Relaxed structures from a DFT study of C at the coincidence interface of Ru(0001) with N-terminated WC-type TaN(0001)

They can include metastable forms and reference structures, such as a clean host or a free molecule. Learned potentials proposed many of the starting structures, and made any amorphous part.

A periodic cell (CN52Ru96Ta39), relaxed in r2SCAN with the first 42 atoms held:
188
Lattice="10.8172 0 0 -5.4086 9.368 0 -5.4086 3.1227 22.3276" pbc="T T T"
Ta 5.382 3.135 19.034
Ta -2.513 3.827 19.01
Ta 0.411 4.533 19.034
Ta 3.305 5.283 19.022
Ta -4.585 6.02 19.01
Ta -1.65 6.718 19.01
Ta 1.244 7.453 19.029
Ta -6.669 8.159 19.029
Ta -3.723 8.896 19.034
Ta -0.824 9.621 19.022
Ta -8.732 10.321 19.029
Ta -5.82 11.028 19.022
Ta -2.916 11.767 19.061
N -2.916 5.522 20.111
N -0.888 3.342 20.158
N -5.817 4.856 20.158
N -0.02 6.228 20.165
N -4.975 7.676 20.165
N -2.042 8.367 20.158
N -9.161 12.029 20.165
N 2.049 4.13 20.273
N 2.893 6.957 20.268
N 0.831 9.142 20.268
N -7.063 9.834 20.268
N -4.194 10.517 20.273
N -1.194 11.285 20.273
Ru 2.553 5.537 21.945
Ru -0.228 10.146 21.945
Ru -5.663 10.25 21.945
Ru 3.923 3.107 22.012
Ru 1.165 3.283 22.012
Ru -6.988 7.843 22.005
Ru 1.131 7.888 22.005
Ru -8.298 10.202 22.005
Ru -3.017 10.175 22.012
Ru -4.207 3.129 22.051
Ru -1.509 3.239 22.06
Ru -5.596 5.445 22.06
Ru -2.916 5.522 22.095
Ru -0.198 5.599 22.051
Ru -4.342 7.836 22.051
Ru -1.642 7.881 22.06
Ru -1.557 3.186 1.749
Ru -2.914 5.526 1.735
Ru -1.565 7.87 1.749
Ru 1.143 7.882 1.749
Ru 3.837 7.859 1.748
Ru -0.217 0.834 1.784
Ru 2.489 0.843 1.796
Ru 5.211 0.838 1.786
Ru 7.919 0.836 1.75
Ru 1.147 3.19 1.796
Ru 3.851 3.178 1.796
Ru 6.576 3.174 1.755
Ru 2.494 5.536 1.785
Ru 5.202 5.522 1.752
Ru -0.211 5.55 1.754
Ru -4.285 7.853 1.761
Ru -0.197 2.406 3.894
Ru 2.5 2.408 3.922
Ru 5.201 2.405 3.899
Ru 7.92 2.399 3.882
Ru -1.55 4.75 3.859
Ru 1.147 4.748 3.896
Ru 3.844 4.741 3.897
Ru 6.555 4.744 3.87
Ru -2.915 7.093 3.869
Ru -0.2 7.101 3.877
Ru 2.488 7.091 3.9
Ru 5.194 7.082 3.888
Ru -4.26 9.434 3.897
Ru -1.559 9.444 3.901
Ru 1.153 9.439 3.901
Ru 3.855 9.429 3.905
Ru 7.917 0.849 6.045
Ru -0.209 0.851 6.038
Ru -1.549 3.195 6.025
Ru 6.568 3.181 6.005
Ru -2.899 5.528 6.002
Ru -0.201 5.541 6.025
Ru 2.499 5.544 6.045
Ru 5.206 5.527 6.028
Ru -4.262 7.882 6.025
Ru -1.542 7.883 5.998
Ru 1.155 7.88 6.045
Ru 3.84 7.883 6.004
Ru 5.211 0.85 6.057
Ru 2.499 0.85 6.051
Ru 1.149 3.201 6.055
Ru 3.862 3.191 6.055
Ru -1.525 4.744 8.121
Ru 6.573 4.671 8.125
Ru -2.825 7.145 8.105
Ru -0.199 7.108 8.145
Ru 5.122 7.164 8.138
Ru -0.2 2.406 8.168
Ru 2.507 2.419 8.181
Ru 5.229 2.409 8.18
Ru 7.912 2.418 8.157
Ru 1.162 4.775 8.177
Ru 3.823 4.753 8.17
Ru 2.517 7.102 8.2
Ru -1.549 9.436 8.183
Ru 1.157 9.44 8.188
Ru 3.865 9.428 8.193
Ru -4.269 9.473 8.171
C -4.266 6.345 9.304
Ru 3.9 3.11 10.205
Ru 6.638 3.111 10.242
Ru -1.46 3.239 10.21
Ru 1.201 3.274 10.222
Ru -0.195 5.628 10.203
Ru -1.595 7.938 10.239
Ru -2.975 10.251 10.209
Ru 5.15 5.396 10.303
Ru -2.824 5.5 10.289
Ru 2.518 5.51 10.331
Ru 1.096 7.909 10.275
Ru 3.811 7.856 10.325
Ru -0.247 10.218 10.327
Ru -5.585 10.286 10.328
Ru 2.563 10.255 10.263
Ru -4.298 7.958 10.392
N 4.185 1.924 12.019
N 2.038 4.085 12.023
N 2.892 6.934 11.998
N 0.804 9.125 11.988
N -7.078 9.825 11.981
N -4.187 10.519 12.021
N 7.021 2.654 12.131
N -0.899 3.334 12.131
N -0.025 6.174 12.121
N -2.047 8.351 12.137
N 4.995 4.834 12.169
N -2.905 5.498 12.215
N -5.011 7.704 12.167
Ta 2.483 2.383 13.226
Ta 1.234 7.438 13.239
Ta 2.068 10.302 13.238
Ta -5.831 11.014 13.25
Ta 5.376 3.115 13.282
Ta -2.52 3.803 13.286
Ta 0.405 4.522 13.268
Ta 3.291 5.27 13.262
Ta -4.585 6.009 13.299
Ta -1.649 6.713 13.291
Ta -6.698 8.155 13.266
Ta -3.734 8.881 13.274
Ta -0.833 9.611 13.253
N 2.065 4.062 14.732
N -0.001 6.232 14.747
N 2.888 6.953 14.721
N 0.826 9.122 14.715
N -7.083 9.83 14.717
N -4.163 10.556 14.728
N -1.266 11.284 14.733
N -3.761 2.624 14.751
N -0.843 3.33 14.752
N 4.968 4.801 14.76
N -2.925 5.513 14.777
N -5.007 7.68 14.76
N -2.074 8.405 14.755
Ta 2.487 2.392 16.145
Ta -2.507 3.827 16.148
Ta 0.408 4.546 16.146
Ta 3.312 5.274 16.145
Ta -1.667 6.718 16.149
Ta 1.239 7.438 16.139
Ta -6.668 8.157 16.145
Ta -0.838 9.605 16.141
Ta 2.071 10.318 16.138
Ta -5.83 11.034 16.141
Ta 5.392 3.115 16.151
Ta -4.59 6 16.153
Ta -3.748 8.882 16.15
N -3.755 2.628 17.542
N -0.835 3.335 17.538
N 4.965 4.803 17.541
N -2.919 5.517 17.527
N 0.001 6.238 17.542
N -5.003 7.686 17.544
N -2.072 8.414 17.539
N 2.067 4.066 17.562
N 2.894 6.96 17.558
N 0.831 9.129 17.556
N -7.076 9.833 17.558
N -4.156 10.562 17.562
N -1.262 11.292 17.562

A periodic cell (CN52Ru96Ta39), relaxed in r2SCAN with the first 42 atoms held:
188
Lattice="10.8172 0 0 -5.4086 9.368 0 -5.4086 3.1227 22.3276" pbc="T T T"
Ta 5.382 3.135 19.034
Ta -2.513 3.827 19.01
Ta 0.411 4.533 19.034
Ta 3.305 5.283 19.022
Ta -4.585 6.02 19.01
Ta -1.65 6.718 19.01
Ta 1.244 7.453 19.029
Ta -6.669 8.159 19.029
Ta -3.723 8.896 19.034
Ta -0.824 9.621 19.022
Ta -8.732 10.321 19.029
Ta -5.82 11.028 19.022
Ta -2.916 11.767 19.061
N -2.916 5.522 20.111
N -0.888 3.342 20.158
N -5.817 4.856 20.158
N -0.02 6.228 20.165
N -4.975 7.676 20.165
N -2.042 8.367 20.158
N -9.161 12.029 20.165
N 2.049 4.13 20.273
N 2.893 6.957 20.268
N 0.831 9.142 20.268
N -7.063 9.834 20.268
N -4.194 10.517 20.273
N -1.194 11.285 20.273
Ru 2.553 5.537 21.945
Ru -0.228 10.146 21.945
Ru -5.663 10.25 21.945
Ru 3.923 3.107 22.012
Ru 1.165 3.283 22.012
Ru -6.988 7.843 22.005
Ru 1.131 7.888 22.005
Ru -8.298 10.202 22.005
Ru -3.017 10.175 22.012
Ru -4.207 3.129 22.051
Ru -1.509 3.239 22.06
Ru -5.596 5.445 22.06
Ru -2.916 5.522 22.095
Ru -0.198 5.599 22.051
Ru -4.342 7.836 22.051
Ru -1.642 7.881 22.06
Ru 7.91 0.828 1.748
Ru -1.564 3.177 1.746
Ru -2.921 5.518 1.728
Ru 5.192 5.515 1.744
Ru -4.294 7.846 1.75
Ru -1.573 7.862 1.747
Ru 1.134 7.875 1.747
Ru 3.828 7.851 1.744
Ru -0.226 0.827 1.783
Ru 2.48 0.835 1.794
Ru 5.203 0.83 1.784
Ru 1.139 3.182 1.792
Ru 3.844 3.17 1.793
Ru 6.568 3.166 1.754
Ru -0.219 5.543 1.753
Ru 2.484 5.53 1.782
Ru -0.214 2.389 3.892
Ru 2.48 2.392 3.913
Ru 5.186 2.392 3.894
Ru 7.904 2.388 3.871
Ru -1.571 4.732 3.854
Ru 1.129 4.731 3.89
Ru 3.827 4.728 3.89
Ru 6.538 4.729 3.854
Ru -2.934 7.075 3.853
Ru -0.221 7.082 3.875
Ru 2.475 7.073 3.896
Ru 5.179 7.067 3.872
Ru -4.28 9.416 3.891
Ru -1.58 9.425 3.888
Ru 1.135 9.423 3.891
Ru 3.838 9.412 3.896
Ru -1.577 3.167 6.028
Ru 3.828 3.172 6.045
Ru 6.542 3.171 6.01
Ru -2.934 5.508 6.002
Ru -0.234 5.506 6.025
Ru 2.471 5.507 6.041
Ru 5.183 5.507 6.019
Ru -4.29 7.844 6.021
Ru -1.588 7.843 5.995
Ru 1.12 7.849 6.022
Ru 3.833 7.853 6.006
Ru -5.643 10.192 6.046
Ru -2.947 10.194 6.042
Ru -0.232 10.196 6.027
Ru 2.481 10.19 6.029
Ru 1.121 3.173 6.054
Ru 5.187 2.406 8.142
Ru 7.883 2.384 8.131
Ru -1.591 4.721 8.131
Ru 6.53 4.723 8.124
Ru -2.938 7.059 8.118
Ru -0.259 7.052 8.119
Ru 2.505 7.064 8.122
Ru 5.169 7.068 8.139
Ru -1.609 9.382 8.118
Ru 1.118 9.408 8.143
Ru -0.229 2.374 8.179
Ru 2.476 2.386 8.182
Ru 1.122 4.736 8.181
Ru 3.817 4.736 8.169
Ru -4.306 9.407 8.173
Ru 3.832 9.4 8.168
Ru 1.118 7.668 10.123
Ru -0.431 10.288 10.141
Ru 3.863 3.123 10.228
Ru 6.609 3.131 10.213
Ru -1.512 3.214 10.223
Ru 1.167 3.217 10.208
Ru 5.195 5.415 10.21
Ru -2.938 5.512 10.176
Ru -0.254 5.574 10.239
Ru -4.357 7.8 10.203
Ru -1.676 7.883 10.207
Ru -3.027 10.183 10.221
Ru 2.624 10.26 10.232
Ru 3.833 7.774 10.267
Ru -5.628 10.216 10.34
Ru 2.509 5.461 10.365
C 1.043 9.383 10.998
N 4.21 1.908 12.026
N 2.089 4.13 12.003
N 2.915 6.979 12.001
N -7.052 9.881 12.027
N -4.146 10.539 12.009
N 7.04 2.679 12.127
N -0.874 3.369 12.114
N 5.022 4.858 12.122
N 0.034 6.248 12.11
N -4.93 7.707 12.114
N -1.999 8.398 12.125
N -2.899 5.537 12.154
N 0.862 9.155 12.288
Ta 2.511 2.41 13.222
Ta 0.432 4.551 13.25
Ta -6.644 8.178 13.246
Ta 5.389 3.141 13.263
Ta -2.499 3.848 13.265
Ta 3.331 5.299 13.26
Ta -4.568 6.034 13.262
Ta -1.634 6.727 13.266
Ta 1.277 7.416 13.322
Ta -3.714 8.906 13.261
Ta -0.851 9.63 13.335
Ta 2.132 10.374 13.327
Ta -5.796 11.05 13.254
N -0.82 3.354 14.747
N 2.083 4.081 14.728
N 2.926 6.966 14.736
N -4.987 7.7 14.743
N -7.049 9.854 14.737
N -4.143 10.576 14.73
N -1.256 11.311 14.744
N -3.737 2.649 14.761
N 4.985 4.818 14.75
N -2.903 5.531 14.758
N 0.014 6.237 14.752
N -2.067 8.417 14.762
N 0.847 9.136 14.782
Ta 2.499 2.408 16.146
Ta 5.406 3.133 16.149
Ta -2.491 3.845 16.143
Ta 0.422 4.558 16.143
Ta 3.329 5.286 16.144
Ta -4.575 6.012 16.14
Ta -1.656 6.727 16.144
Ta -6.648 8.17 16.143
Ta -3.735 8.894 16.146
Ta -5.811 11.05 16.143
Ta 1.255 7.448 16.161
Ta -0.826 9.617 16.163
Ta 2.088 10.332 16.164
N -3.746 2.644 17.545
N -0.826 3.346 17.538
N 4.978 4.813 17.538
N -2.911 5.527 17.523
N 0.006 6.242 17.544
N -4.993 7.692 17.541
N -2.068 8.417 17.542
N 2.075 4.074 17.562
N 2.908 6.966 17.563
N 0.839 9.136 17.57
N -7.062 9.84 17.563
N -4.147 10.57 17.563
N -1.254 11.305 17.566

A periodic cell (CN52Ru96Ta39), relaxed in r2SCAN with the first 42 atoms held:
188
Lattice="10.8172 0 0 -5.4086 9.368 0 -5.4086 3.1227 22.3276" pbc="T T T"
Ta 5.382 3.135 19.034
Ta -2.513 3.827 19.01
Ta 0.411 4.533 19.034
Ta 3.305 5.283 19.022
Ta -4.585 6.02 19.01
Ta -1.65 6.718 19.01
Ta 1.244 7.453 19.029
Ta -6.669 8.159 19.029
Ta -3.723 8.896 19.034
Ta -0.824 9.621 19.022
Ta -8.732 10.321 19.029
Ta -5.82 11.028 19.022
Ta -2.916 11.767 19.061
N -2.916 5.522 20.111
N -0.888 3.342 20.158
N -5.817 4.856 20.158
N -0.02 6.228 20.165
N -4.975 7.676 20.165
N -2.042 8.367 20.158
N -9.161 12.029 20.165
N 2.049 4.13 20.273
N 2.893 6.957 20.268
N 0.831 9.142 20.268
N -7.063 9.834 20.268
N -4.194 10.517 20.273
N -1.194 11.285 20.273
Ru 2.553 5.537 21.945
Ru -0.228 10.146 21.945
Ru -5.663 10.25 21.945
Ru 3.923 3.107 22.012
Ru 1.165 3.283 22.012
Ru -6.988 7.843 22.005
Ru 1.131 7.888 22.005
Ru -8.298 10.202 22.005
Ru -3.017 10.175 22.012
Ru -4.207 3.129 22.051
Ru -1.509 3.239 22.06
Ru -5.596 5.445 22.06
Ru -2.916 5.522 22.095
Ru -0.198 5.599 22.051
Ru -4.342 7.836 22.051
Ru -1.642 7.881 22.06
Ru 7.912 0.827 1.747
Ru -2.919 5.517 1.732
Ru -1.571 7.862 1.75
Ru 1.133 7.873 1.748
Ru 3.829 7.851 1.75
Ru -0.224 0.825 1.784
Ru 2.482 0.834 1.796
Ru 5.204 0.83 1.785
Ru -1.565 3.178 1.756
Ru 1.14 3.183 1.801
Ru 3.844 3.17 1.797
Ru 6.569 3.167 1.756
Ru -0.22 5.54 1.76
Ru 2.485 5.528 1.786
Ru 5.193 5.513 1.75
Ru -4.293 7.845 1.756
Ru -0.213 2.389 3.904
Ru 2.482 2.387 3.921
Ru 5.186 2.391 3.896
Ru 7.899 2.383 3.878
Ru -1.568 4.732 3.873
Ru 1.127 4.73 3.909
Ru 3.83 4.726 3.904
Ru 6.538 4.727 3.87
Ru -2.93 7.079 3.862
Ru -0.223 7.085 3.881
Ru 2.477 7.078 3.9
Ru 5.178 7.066 3.88
Ru -4.274 9.412 3.902
Ru -1.576 9.422 3.895
Ru 1.135 9.419 3.895
Ru 3.837 9.402 3.904
Ru -1.591 3.164 6.027
Ru 6.538 3.163 6.024
Ru -2.931 5.513 5.996
Ru -0.232 5.518 6.038
Ru 2.484 5.516 6.025
Ru 5.184 5.502 6.04
Ru -4.285 7.841 6.036
Ru 3.823 7.849 6.046
Ru -1.581 7.85 6.031
Ru 1.127 7.853 6.034
Ru -5.641 10.176 6.015
Ru -0.221 10.187 6.038
Ru 2.477 10.181 6.018
Ru 1.127 3.17 6.061
Ru 3.836 3.165 6.05
Ru -2.933 10.184 6.052
Ru 7.856 2.355 8.133
Ru -1.641 4.734 8.139
Ru 6.548 4.723 8.134
Ru -2.933 7.057 8.134
Ru 5.17 7.064 8.146
Ru -0.252 2.305 8.164
Ru 2.479 2.369 8.189
Ru 5.176 2.367 8.161
Ru 3.804 4.731 8.178
Ru 1.202 4.762 8.187
Ru -0.228 7.099 8.152
Ru 2.465 7.057 8.193
Ru -4.314 9.412 8.167
Ru -1.573 9.409 8.171
Ru 1.126 9.407 8.175
Ru 3.832 9.42 8.186
C -0.177 3.911 9.415
Ru 3.885 3.097 10.199
Ru 6.562 3.121 10.192
Ru 5.195 5.412 10.204
Ru -2.969 5.54 10.204
Ru -4.364 7.803 10.207
Ru 3.822 7.802 10.248
Ru -1.674 7.896 10.216
Ru -3.023 10.159 10.191
Ru -0.232 5.677 10.298
Ru 1.076 7.902 10.263
Ru -0.276 10.191 10.34
Ru 2.519 10.205 10.264
Ru -1.674 3.175 10.414
Ru 2.565 5.504 10.365
Ru -5.642 10.159 10.368
Ru 1.29 3.135 10.477
N 4.199 1.95 12.026
N 2.924 6.95 11.996
N 0.832 9.153 11.973
N -7.038 9.865 12.005
N -4.156 10.583 11.999
N 7.072 2.687 12.092
N 2.074 4.135 12.062
N 5.024 4.867 12.128
N -4.922 7.715 12.122
N -2.039 8.381 12.126
N -0.848 3.378 12.179
N -2.905 5.532 12.174
N 0.021 6.217 12.154
Ta 1.272 7.471 13.244
Ta -6.649 8.178 13.236
Ta -0.811 9.634 13.248
Ta 2.097 10.334 13.239
Ta 2.509 2.417 13.253
Ta 5.405 3.137 13.252
Ta -2.5 3.833 13.288
Ta 0.432 4.551 13.311
Ta 3.34 5.304 13.266
Ta -4.57 6.035 13.268
Ta -1.639 6.729 13.268
Ta -3.712 8.919 13.265
Ta -5.812 11.04 13.282
N -3.744 2.641 14.74
N 2.088 4.081 14.749
N 4.987 4.82 14.75
N 2.915 6.979 14.718
N -4.984 7.703 14.742
N -2.06 8.422 14.745
N 0.845 9.141 14.712
N -7.065 9.846 14.721
N -4.144 10.577 14.734
N -1.242 11.304 14.732
N -0.824 3.346 14.772
N -2.905 5.532 14.763
N 0.015 6.252 14.754
Ta 5.407 3.129 16.143
Ta -2.493 3.841 16.148
Ta 3.328 5.289 16.145
Ta -4.575 6.014 16.142
Ta -1.654 6.732 16.143
Ta 1.254 7.453 16.139
Ta -6.653 8.172 16.137
Ta -3.734 8.896 16.144
Ta -0.824 9.618 16.139
Ta 2.085 10.331 16.137
Ta -5.817 11.046 16.15
Ta 2.503 2.405 16.153
Ta 0.422 4.561 16.159
N -3.747 2.637 17.54
N -0.828 3.345 17.543
N 4.978 4.812 17.537
N -2.911 5.528 17.524
N 0.008 6.25 17.543
N -4.994 7.694 17.54
N -2.063 8.422 17.537
N 2.077 4.075 17.566
N 2.904 6.97 17.557
N 0.839 9.137 17.556
N -7.069 9.839 17.558
N -4.146 10.568 17.564
N -1.25 11.3 17.561

A periodic cell (CN52Ru95Ta39), relaxed in r2SCAN with the first 42 atoms held:
187
Lattice="10.8172 0 0 -5.4086 9.368 0 -5.4086 3.1227 22.3276" pbc="T T T"
Ta 5.382 3.135 19.034
Ta -2.513 3.827 19.01
Ta 0.411 4.533 19.034
Ta 3.305 5.283 19.022
Ta -4.585 6.02 19.01
Ta -1.65 6.718 19.01
Ta 1.244 7.453 19.029
Ta -6.669 8.159 19.029
Ta -3.723 8.896 19.034
Ta -0.824 9.621 19.022
Ta -8.732 10.321 19.029
Ta -5.82 11.028 19.022
Ta -2.916 11.767 19.061
N -2.916 5.522 20.111
N -0.888 3.342 20.158
N -5.817 4.856 20.158
N -0.02 6.228 20.165
N -4.975 7.676 20.165
N -2.042 8.367 20.158
N -9.161 12.029 20.165
N 2.049 4.13 20.273
N 2.893 6.957 20.268
N 0.831 9.142 20.268
N -7.063 9.834 20.268
N -4.194 10.517 20.273
N -1.194 11.285 20.273
Ru 2.553 5.537 21.945
Ru -0.228 10.146 21.945
Ru -5.663 10.25 21.945
Ru 3.923 3.107 22.012
Ru 1.165 3.283 22.012
Ru -6.988 7.843 22.005
Ru 1.131 7.888 22.005
Ru -8.298 10.202 22.005
Ru -3.017 10.175 22.012
Ru -4.207 3.129 22.051
Ru -1.509 3.239 22.06
Ru -5.596 5.445 22.06
Ru -2.916 5.522 22.095
Ru -0.198 5.599 22.051
Ru -4.342 7.836 22.051
Ru -1.642 7.881 22.06
Ru -2.924 5.528 1.734
Ru -1.576 7.871 1.75
Ru 3.823 7.86 1.748
Ru -0.232 0.838 1.793
Ru 2.476 0.842 1.801
Ru 5.197 0.84 1.786
Ru 7.906 0.838 1.761
Ru -1.569 3.185 1.757
Ru 1.135 3.191 1.8
Ru 3.84 3.18 1.8
Ru 6.562 3.173 1.76
Ru 2.482 5.539 1.789
Ru 5.186 5.522 1.753
Ru -0.223 5.552 1.758
Ru -4.297 7.853 1.755
Ru 1.129 7.883 1.751
Ru -0.228 2.407 3.914
Ru 2.474 2.41 3.933
Ru 5.173 2.407 3.91
Ru 7.892 2.405 3.895
Ru 3.818 4.745 3.909
Ru -1.579 4.755 3.863
Ru 1.121 4.754 3.906
Ru 6.527 4.75 3.869
Ru -2.942 7.096 3.862
Ru -0.23 7.102 3.881
Ru 2.461 7.095 3.914
Ru 5.17 7.084 3.88
Ru -4.288 9.432 3.897
Ru -1.586 9.444 3.901
Ru 1.121 9.44 3.904
Ru 3.826 9.428 3.918
Ru 7.858 0.849 6.044
Ru -1.594 3.207 6.037
Ru 1.107 3.208 6.04
Ru 6.503 3.204 6.006
Ru -2.944 5.541 6.013
Ru -0.245 5.549 6.038
Ru 5.17 5.543 6.046
Ru -4.309 7.872 6.033
Ru -1.602 7.883 6.034
Ru 3.805 7.869 6.021
Ru -0.248 0.85 6.056
Ru 2.455 0.852 6.056
Ru 5.165 0.855 6.05
Ru 3.815 3.189 6.076
Ru 2.454 5.552 6.07
Ru 1.112 7.89 6.058
Ru 7.797 2.425 8.149
Ru 6.52 4.75 8.142
Ru -1.602 4.786 8.145
Ru -2.967 7.104 8.128
Ru -0.252 7.117 8.146
Ru -0.22 2.44 8.191
Ru 2.424 2.421 8.198
Ru 5.181 2.398 8.209
Ru 1.099 4.771 8.191
Ru 3.802 4.768 8.18
Ru 2.458 7.133 8.221
Ru 5.138 7.119 8.162
Ru -4.31 9.44 8.169
Ru 1.1 9.444 8.181
Ru 3.786 9.416 8.188
Ru -1.602 9.455 8.18
C -1.714 1.641 9.431
Ru 3.814 3.137 10.204
Ru 5.179 5.453 10.214
Ru -2.946 5.558 10.181
Ru -0.233 5.672 10.199
Ru -4.375 7.846 10.211
Ru -1.703 7.921 10.21
Ru -3.063 10.246 10.23
Ru 6.479 3.191 10.286
Ru 1.184 3.323 10.267
Ru 2.473 5.533 10.294
Ru 3.827 7.804 10.347
Ru 1.047 7.933 10.281
Ru -1.554 3.335 10.385
Ru -0.377 10.215 10.381
Ru -5.701 10.216 10.466
N 4.227 1.887 12.029
N 2.07 4.068 12.032
N 2.959 6.926 12.009
N 0.857 9.128 11.953
N -4.138 10.514 12.038
N 7.112 2.589 12.054
N 5.028 4.844 12.119
N 0.016 6.168 12.123
N -4.912 7.676 12.127
N -2.022 8.345 12.134
N -6.983 9.789 12.051
N -0.812 3.381 12.17
N -2.886 5.513 12.16
Ta 2.534 2.38 13.233
Ta 5.436 3.115 13.239
Ta 1.279 7.435 13.231
Ta -0.783 9.592 13.248
Ta 2.129 10.289 13.206
Ta -2.493 3.803 13.264
Ta 0.458 4.535 13.297
Ta 3.339 5.258 13.253
Ta -4.551 5.993 13.27
Ta -1.616 6.698 13.265
Ta -6.628 8.139 13.259
Ta -3.695 8.88 13.271
Ta -5.792 11.014 13.272
N -3.727 2.623 14.727
N 2.104 4.055 14.739
N 5.002 4.793 14.743
N 0.027 6.229 14.746
N 2.922 6.946 14.721
N -4.972 7.676 14.749
N -2.045 8.398 14.75
N 0.86 9.113 14.707
N -7.046 9.824 14.73
N -4.129 10.552 14.736
N -1.225 11.283 14.722
N -0.811 3.329 14.761
N -2.895 5.505 14.757
Ta 2.514 2.388 16.147
Ta 5.42 3.111 16.137
Ta -2.483 3.824 16.14
Ta 3.338 5.27 16.14
Ta -4.566 5.994 16.141
Ta -1.645 6.714 16.141
Ta 1.263 7.435 16.135
Ta -6.645 8.153 16.143
Ta -3.723 8.878 16.148
Ta -0.812 9.601 16.137
Ta 2.095 10.315 16.126
Ta -5.808 11.03 16.149
Ta 0.431 4.543 16.153
N -3.74 2.626 17.536
N -0.822 3.335 17.541
N 4.983 4.799 17.535
N -2.904 5.515 17.522
N 0.014 6.238 17.541
N -4.988 7.681 17.542
N -2.056 8.41 17.537
N 2.083 4.064 17.563
N 2.908 6.957 17.558
N 0.847 9.127 17.554
N -7.064 9.83 17.558
N -4.14 10.559 17.564
N -1.243 11.291 17.56
